Relaxed structures: Pnma CaSnO3(001) on Cmce BaSiN2(010)

1 cell of CaSnO3(001) on 1 of BaSiN2(010), with [100] along [100]; the film is strained by −1.5% and −4.0% in the plane and +2.1% along its normal. The learned potential PET-MAD placed the film on the substrate, for up to three pairs of terminations. DFT then relaxed up to 6 Å on each side of the interface, with the rest of the substrate held and the rest of the film rigid, and the same atoms of each slab alone.

The interface (16 Ba, 14 Ca, 32 N, 42 O, 16 Si and 14 Sn atoms), relaxed in r2SCAN+rVV10:
134
Lattice="5.5994 0 0 0 7.5741 0 0 0 56" pbc="T T F"
Ba 2.805 0.371 6.93
Ba 0.004 3.434 6.924
N 0 0.67 7.638
N 2.801 3.132 7.64
N 1.401 5.685 7.726
N 4.201 5.688 7.723
Si 2.802 4.818 8.205
Si 0.002 6.558 8.204
Si 0.003 1.087 9.365
Si 2.803 2.716 9.367
N 1.403 1.901 9.928
N 4.201 1.9 9.929
N 2.803 4.391 9.937
N 0.002 6.987 9.935
Ba 0.001 4.317 10.66
Ba 2.803 7.06 10.658
Ba 0 0.492 12.607
Ba 2.8 3.295 12.607
N 2.8 0.611 13.322
N 0 3.176 13.322
N 1.4 5.681 13.372
N 4.2 5.681 13.372
Si 0 4.85 13.917
Si 2.8 6.511 13.917
Si 2.8 1.063 15.038
Si 0 2.724 15.038
N 1.4 1.893 15.583
N 4.2 1.893 15.583
N 0 4.398 15.632
N 2.8 6.963 15.632
Ba 2.8 4.279 16.348
Ba 0 7.082 16.348
Ba 2.8 0.492 18.292
Ba 0 3.295 18.292
N 0 0.611 19.008
N 2.8 3.176 19.008
N 1.4 5.681 19.057
N 4.2 5.681 19.057
Si 2.8 4.85 19.602
Si 0 6.511 19.602
Si 0 1.063 20.723
Si 2.8 2.724 20.723
N 1.4 1.893 21.268
N 4.2 1.893 21.268
N 2.8 4.398 21.317
N 0 6.963 21.317
Ba 0 4.279 22.033
Ba 2.8 7.082 22.033
Ba 0.018 0.534 23.988
Ba 2.791 3.263 24.003
N 2.842 0.581 24.67
N 5.567 3.212 24.675
N 1.405 5.686 24.69
N 4.208 5.685 24.66
Si 5.597 4.883 25.261
Si 2.816 6.481 25.26
Si 2.82 1.017 26.414
Si 5.58 2.776 26.418
N 1.389 1.878 26.76
N 4.192 1.907 26.896
N 0 4.45 26.974
N 2.818 6.918 26.963
Ba 0.087 7.176 27.7
Ba 2.708 4.173 27.8
O 1.212 3.125 30.275
O 1.073 7.006 30.253
O 3.404 5.01 30.402
Ca 0.084 5.029 30.999
Ca 0.08 1.323 31.157
Sn 2.835 6.831 31.211
Sn 2.878 3.211 31.32
O 3.327 1.224 31.42
O 4.669 3.445 32.369
O 4.567 6.519 32.415
O 1.893 6.453 32.959
O 1.99 3.446 33.097
O 0.49 1.203 33.397
Sn 0.207 6.881 34.039
Ca 2.787 1.199 34.066
Sn 0.22 3.097 34.072
Ca 3.318 5.034 34.053
O 5.579 4.988 34.683
O 4.163 2.648 35.2
O 4.146 7.3 35.19
O 1.34 2.671 35.742
O 1.34 7.285 35.743
O 2.785 4.978 36.249
Ca 5.524 1.191 36.808
Sn 3.01 3.085 36.872
Ca 0.495 4.978 36.935
Sn 3.01 6.872 36.872
O 3.235 1.191 37.495
O 4.679 3.499 38.001
O 4.68 6.457 38.001
O 1.88 3.5 38.557
O 1.88 6.456 38.556
O 0.436 1.191 39.062
Ca 3.295 4.978 39.623
Ca 2.725 1.191 39.75
Sn 0.211 3.084 39.686
Sn 0.21 6.872 39.686
O 5.584 4.978 40.309
O 4.139 2.671 40.815
O 4.141 7.285 40.816
O 1.34 2.671 41.371
O 1.34 7.285 41.371
O 2.785 4.978 41.877
Ca 5.524 1.191 42.436
Sn 3.01 3.085 42.501
Sn 3.01 6.872 42.5
Ca 0.495 4.978 42.563
O 3.235 1.191 43.124
O 4.679 3.499 43.63
O 4.68 6.457 43.63
O 1.849 3.511 44.171
O 1.849 6.446 44.17
O 0.417 1.191 44.702
Ca 2.677 1.192 45.305
Sn 0.203 3.083 45.336
Ca 3.25 4.979 45.272
Sn 0.203 6.872 45.334
O 5.541 4.978 45.984
O 4.014 2.748 46.267
O 4.013 7.205 46.264
O 1.376 2.716 47.016
O 1.372 7.242 47.015
Sn 3.161 2.99 48.07
O 2.629 4.979 48.055
Sn 3.16 6.967 48.067
Ca 0.314 4.981 48.251
Ca 0.348 1.194 48.55
O 2.639 1.191 48.913
O 4.855 3.152 49.033
O 4.854 6.806 49.03

The strained slab of Pnma CaSnO3(001) alone (14 Ca, 42 O and 14 Sn atoms), relaxed in r2SCAN+rVV10:
70
Lattice="5.5994 0 0 0 7.5741 0 0 0 32" pbc="T T F"
O 1.158 3.031 6.659
O 1.157 6.949 6.66
O 3.356 4.989 6.789
Ca 0.063 4.99 7.135
Ca 0.09 1.204 7.425
O 3.369 1.202 7.64
Sn 2.845 3.189 7.622
Sn 2.845 6.79 7.622
O 4.628 3.459 8.669
O 4.627 6.518 8.67
O 1.987 3.435 9.42
O 1.986 6.543 9.419
O 0.466 1.202 9.701
Sn 0.203 3.095 10.35
Sn 0.203 6.883 10.35
Ca 2.753 1.202 10.421
Ca 3.33 4.989 10.378
O 5.581 4.989 10.978
O 4.155 2.669 11.511
O 4.154 7.308 11.511
O 1.325 2.682 12.055
O 1.325 7.295 12.056
O 2.77 4.989 12.562
Ca 5.51 1.202 13.121
Sn 2.995 3.095 13.185
Ca 0.48 4.989 13.248
Sn 2.995 6.882 13.184
O 3.22 1.202 13.808
O 4.664 3.51 14.314
O 4.665 6.468 14.314
O 1.865 3.51 14.87
O 1.865 6.467 14.868
O 0.421 1.202 15.375
Ca 3.28 4.989 15.936
Sn 0.196 3.095 15.999
Sn 0.195 6.883 15.999
Ca 2.71 1.202 16.063
O 5.569 4.989 16.622
O 4.125 2.682 17.128
O 4.126 7.296 17.129
O 1.325 2.682 17.684
O 1.325 7.295 17.684
O 2.77 4.989 18.19
Ca 5.51 1.202 18.749
Sn 2.995 3.095 18.814
Sn 2.995 6.882 18.813
Ca 0.48 4.989 18.876
O 3.22 1.202 19.436
O 4.664 3.51 19.943
O 4.665 6.468 19.943
O 1.834 3.521 20.484
O 1.834 6.456 20.483
O 0.403 1.202 21.015
Ca 2.663 1.203 21.618
Sn 0.188 3.094 21.649
Ca 3.235 4.989 21.585
Sn 0.188 6.883 21.647
O 5.526 4.989 22.297
O 3.999 2.759 22.58
O 3.999 7.216 22.576
O 1.361 2.727 23.329
O 1.357 7.253 23.328
Sn 3.146 3.001 24.383
O 2.614 4.99 24.368
Sn 3.145 6.978 24.38
Ca 0.299 4.992 24.564
Ca 0.333 1.205 24.863
O 2.624 1.202 25.226
O 4.84 3.162 25.346
O 4.839 6.817 25.343
